Relaxed structures: P63/mmc InSe(0001) on I41/amd ScVO4(101)

7 cells of InSe(0001) on 3 of ScVO4(101), with [1-100] along [010]; the film is strained by −2.8% and −2.8% in the plane and +1.8% along its normal. The learned potential PET-MAD placed the film on the substrate, for up to three pairs of terminations. DFT then relaxed up to 6 Å on each side of the interface, with the rest of the substrate held and the rest of the film rigid, and the same atoms of each slab alone.

The interface (42 In, 96 O, 24 Sc, 42 Se and 24 V atoms), relaxed in r2SCAN+rVV10:
228
Lattice="-4.0377 5.4402 0 -8.976 -10.8804 0 0 0 56" pbc="T T F"
O -9.092 -8.463 7.016
O -10.742 -6.25 7.019
O -7.446 -3.023 7.016
O -9.096 -0.809 7.019
O -3.412 -0.809 7.019
O -5.799 2.417 7.016
Sc -11.709 -4.469 7.261
Sc -6.025 -4.469 7.261
Sc -4.379 0.971 7.261
O -7.74 -5.741 7.531
O -6.094 -0.301 7.531
O -0.411 -0.3 7.531
O -10.142 -3.311 7.715
O -4.458 -3.311 7.715
O -2.812 2.129 7.715
V -10.408 -7.723 7.784
V -8.761 -2.283 7.784
V -3.078 -2.283 7.784
V -7.638 -5.667 9.176
V -5.992 -0.227 9.176
V -0.308 -0.227 9.176
O -11.915 -4.625 9.267
O -6.231 -4.625 9.267
O -4.585 0.815 9.267
O -10.268 -7.62 9.516
O -8.622 -2.18 9.516
O -2.938 -2.18 9.516
O -7.46 -7.181 9.929
O -9.034 -5.056 9.93
O -5.814 -1.741 9.929
O -7.388 0.384 9.93
O -1.704 0.384 9.93
O -4.168 3.7 9.929
Sc -10.405 -3.502 10.241
Sc -4.721 -3.502 10.241
Sc -3.075 1.938 10.241
Sc -9.296 -6.899 11.344
Sc -7.65 -1.459 11.344
Sc -1.967 -1.459 11.344
O -8.277 -8.72 11.714
O -10.744 -5.398 11.714
O -5.06 -5.398 11.714
O -6.631 -3.28 11.714
O -3.414 0.042 11.714
O -4.985 2.161 11.714
O -9.463 -2.805 11.944
O -3.779 -2.805 11.944
O -2.133 2.635 11.944
O -7.797 -5.787 12.431
O -6.151 -0.347 12.431
O -0.468 -0.347 12.431
V -12.113 -4.772 12.497
V -6.429 -4.772 12.497
V -4.783 0.668 12.497
V -10.917 -8.103 13.632
V -9.271 -2.662 13.632
V -3.587 -2.663 13.632
O -9.549 -7.087 13.698
O -7.903 -1.647 13.698
O -2.219 -1.647 13.698
O -11.921 -4.629 14.185
O -6.237 -4.629 14.185
O -4.591 0.811 14.185
O -6.602 -7.488 14.444
O -9.079 -4.15 14.444
O -4.955 -2.048 14.444
O -7.433 1.29 14.444
O -1.749 1.29 14.444
O -3.309 3.392 14.444
Sc -8.075 -5.994 14.767
Sc -6.429 -0.553 14.767
Sc -0.746 -0.553 14.767
Sc -10.917 -3.884 15.902
Sc -5.234 -3.884 15.902
Sc -3.587 1.556 15.902
O -8.353 -7.829 16.227
O -9.913 -5.728 16.227
O -6.707 -2.389 16.227
O -8.267 -0.288 16.227
O -2.583 -0.288 16.227
O -5.061 3.051 16.227
O -12.755 -5.248 16.485
O -7.071 -5.248 16.485
O -5.425 0.192 16.485
V -9.722 -7.215 17.038
O -9.443 -2.79 16.972
O -3.76 -2.79 16.972
V -8.075 -1.775 17.038
V -2.392 -1.775 17.038
O -2.114 2.65 16.972
V -12.563 -5.106 18.173
V -6.88 -5.106 18.173
O -11.195 -4.091 18.239
O -5.511 -4.091 18.239
V -5.234 0.334 18.173
O -3.865 1.35 18.239
O -9.561 -7.096 18.739
O -7.918 -1.658 18.742
O -2.228 -1.653 18.738
O -0.927 0.951 18.95
O -3.394 4.278 18.949
O -6.695 -6.602 18.955
O -8.26 -4.498 18.956
O -5.045 -1.163 18.953
O -6.613 0.948 18.953
Sc -9.703 -2.983 19.34
Sc -4.03 -2.991 19.323
Sc -2.366 2.463 19.341
Sc -8.575 -6.361 20.393
Sc -6.942 -0.932 20.429
Sc -1.248 -0.922 20.417
O -4.303 -4.839 20.74
O -5.879 -2.714 20.742
O -2.627 0.629 20.735
O -4.2 2.749 20.735
O -7.502 -8.131 20.76
O -9.959 -4.821 20.763
O -8.747 -2.272 21.142
O -3.089 -2.29 21.121
O -10.337 -7.669 21.152
O -7.094 -5.263 21.434
O -12.754 -5.242 21.387
O -5.428 0.196 21.398
V -11.358 -4.207 21.515
V -5.689 -4.221 21.512
V -4.027 1.235 21.489
V -2.906 -2.151 22.828
O -1.521 -1.123 22.826
V -10.236 -7.592 22.883
V -8.573 -2.142 22.859
O -7.182 -1.109 22.878
O -8.862 -6.576 23.079
O -3.916 1.319 23.134
O -11.281 -4.146 23.168
O -5.564 -4.128 23.16
Sc -8.958 -10.859 23.428
Sc -5.629 0.049 23.43
Sc -7.283 -5.404 23.48
O -9.957 -9.099 23.613
O -11.597 -6.883 23.61
O -5.852 -6.859 23.639
O -8.261 -3.612 23.641
O -4.209 -1.404 23.62
O -6.607 1.828 23.626
Se -10.663 -3.675 26.267
Se -3.963 -2.908 26.327
Se -7.494 -1.337 26.32
Se -4.403 0.948 26.327
Se -10.204 -7.551 26.374
Se -7.074 -5.253 26.431
Se -0.766 -0.575 26.353
In -8.463 -3.386 27.637
In -2.142 1.254 27.639
In -5.762 2.759 27.636
In -7.968 -7.382 27.69
In -11.513 -5.715 27.675
In -4.772 -4.972 27.676
In -5.273 -1.12 27.698
In -11.565 -5.745 30.447
In -4.834 -4.977 30.449
In -8.424 -3.415 30.432
In -2.144 1.24 30.435
In -5.726 2.801 30.433
In -7.969 -7.307 30.454
In -5.283 -1.087 30.458
Se -10.218 -7.564 31.772
Se -7.076 -5.232 31.772
Se -10.666 -3.678 31.772
Se -3.935 -2.901 31.772
Se -7.525 -1.347 31.772
Se -0.794 -0.57 31.772
Se -4.383 0.985 31.772
Se -7.971 -7.303 34.936
Se -11.56 -5.748 34.936
Se -4.829 -4.971 34.936
Se -8.419 -3.417 34.936
Se -5.277 -1.085 34.936
Se -2.136 1.246 34.936
Se -5.725 2.801 34.936
In -10.214 -7.562 36.266
In -7.073 -5.231 36.266
In -10.662 -3.676 36.266
In -3.931 -2.899 36.266
In -7.521 -1.345 36.266
In -0.79 -0.567 36.266
In -4.379 0.987 36.266
In -10.217 -7.562 39.052
In -7.075 -5.23 39.052
In -10.665 -3.676 39.052
In -3.934 -2.899 39.052
In -7.523 -1.345 39.052
In -0.792 -0.567 39.052
In -4.382 0.987 39.052
Se -7.973 -7.303 40.38
Se -11.562 -5.749 40.38
Se -4.831 -4.971 40.38
Se -8.421 -3.417 40.38
Se -5.279 -1.086 40.38
Se -2.138 1.246 40.38
Se -5.728 2.8 40.38
Se -10.218 -7.562 43.543
Se -7.077 -5.23 43.543
Se -10.666 -3.676 43.543
Se -3.935 -2.899 43.543
Se -7.525 -1.344 43.543
Se -0.794 -0.567 43.543
Se -4.383 0.987 43.543
In -7.974 -7.303 44.873
In -11.564 -5.748 44.873
In -4.833 -4.971 44.873
In -8.423 -3.417 44.873
In -5.281 -1.085 44.873
In -2.14 1.246 44.873
In -5.729 2.801 44.873
In -7.966 -7.309 47.654
In -11.556 -5.755 47.654
In -4.825 -4.978 47.654
In -8.414 -3.424 47.654
In -5.273 -1.092 47.654
In -2.131 1.239 47.654
In -5.721 2.794 47.654
Se -10.209 -7.57 48.984
Se -7.067 -5.238 48.984
Se -10.657 -3.684 48.984
Se -3.926 -2.907 48.984
Se -7.516 -1.352 48.984
Se -0.784 -0.575 48.984
Se -4.374 0.979 48.984

The strained slab of P63/mmc InSe(0001) alone (42 In and 42 Se atoms), relaxed in r2SCAN+rVV10:
84
Lattice="-4.0377 5.4402 0 -8.976 -10.8804 0 0 0 35.84" pbc="T T F"
Se -10.213 -7.563 6.598
Se -7.071 -5.232 6.594
Se -10.662 -3.676 6.598
Se -3.931 -2.902 6.599
Se -7.521 -1.347 6.597
Se -0.788 -0.569 6.595
Se -4.379 0.986 6.598
In -7.97 -7.303 7.927
In -11.56 -5.75 7.927
In -4.83 -4.975 7.927
In -8.418 -3.42 7.928
In -5.278 -1.088 7.926
In -2.135 1.244 7.928
In -5.725 2.799 7.928
In -7.979 -7.298 10.71
In -11.567 -5.745 10.709
In -4.836 -4.967 10.709
In -8.424 -3.414 10.709
In -5.285 -1.082 10.709
In -2.143 1.25 10.71
In -5.733 2.804 10.709
Se -10.221 -7.558 12.034
Se -7.08 -5.226 12.034
Se -10.669 -3.672 12.034
Se -3.938 -2.895 12.034
Se -7.528 -1.34 12.034
Se -0.797 -0.563 12.034
Se -4.386 0.991 12.034
Se -7.974 -7.296 15.198
Se -11.563 -5.742 15.198
Se -4.832 -4.965 15.198
Se -8.422 -3.41 15.198
Se -5.281 -1.079 15.198
Se -2.139 1.253 15.198
Se -5.729 2.807 15.198
In -10.217 -7.556 16.528
In -7.076 -5.224 16.528
In -10.666 -3.67 16.528
In -3.935 -2.893 16.528
In -7.524 -1.338 16.528
In -0.793 -0.561 16.528
In -4.383 0.993 16.528
In -10.22 -7.556 19.314
In -7.079 -5.224 19.314
In -10.668 -3.67 19.314
In -3.937 -2.893 19.314
In -7.527 -1.338 19.314
In -0.796 -0.561 19.314
In -4.386 0.993 19.314
Se -7.976 -7.297 20.642
Se -11.566 -5.742 20.642
Se -4.835 -4.965 20.642
Se -8.424 -3.411 20.642
Se -5.283 -1.079 20.642
Se -2.141 1.252 20.642
Se -5.731 2.807 20.642
Se -10.221 -7.555 23.804
Se -7.08 -5.224 23.804
Se -10.669 -3.669 23.804
Se -3.939 -2.892 23.804
Se -7.528 -1.338 23.804
Se -0.797 -0.561 23.804
Se -4.387 0.994 23.804
In -7.978 -7.296 25.134
In -11.567 -5.742 25.134
In -4.836 -4.965 25.134
In -8.426 -3.41 25.134
In -5.285 -1.079 25.134
In -2.143 1.253 25.134
In -5.733 2.807 25.134
In -7.969 -7.303 27.916
In -11.559 -5.749 27.916
In -4.828 -4.972 27.916
In -8.418 -3.417 27.916
In -5.276 -1.086 27.916
In -2.135 1.246 27.916
In -5.724 2.8 27.916
Se -10.212 -7.563 29.246
Se -7.071 -5.232 29.246
Se -10.66 -3.677 29.246
Se -3.929 -2.9 29.246
Se -7.519 -1.346 29.246
Se -0.788 -0.569 29.246
Se -4.378 0.986 29.246
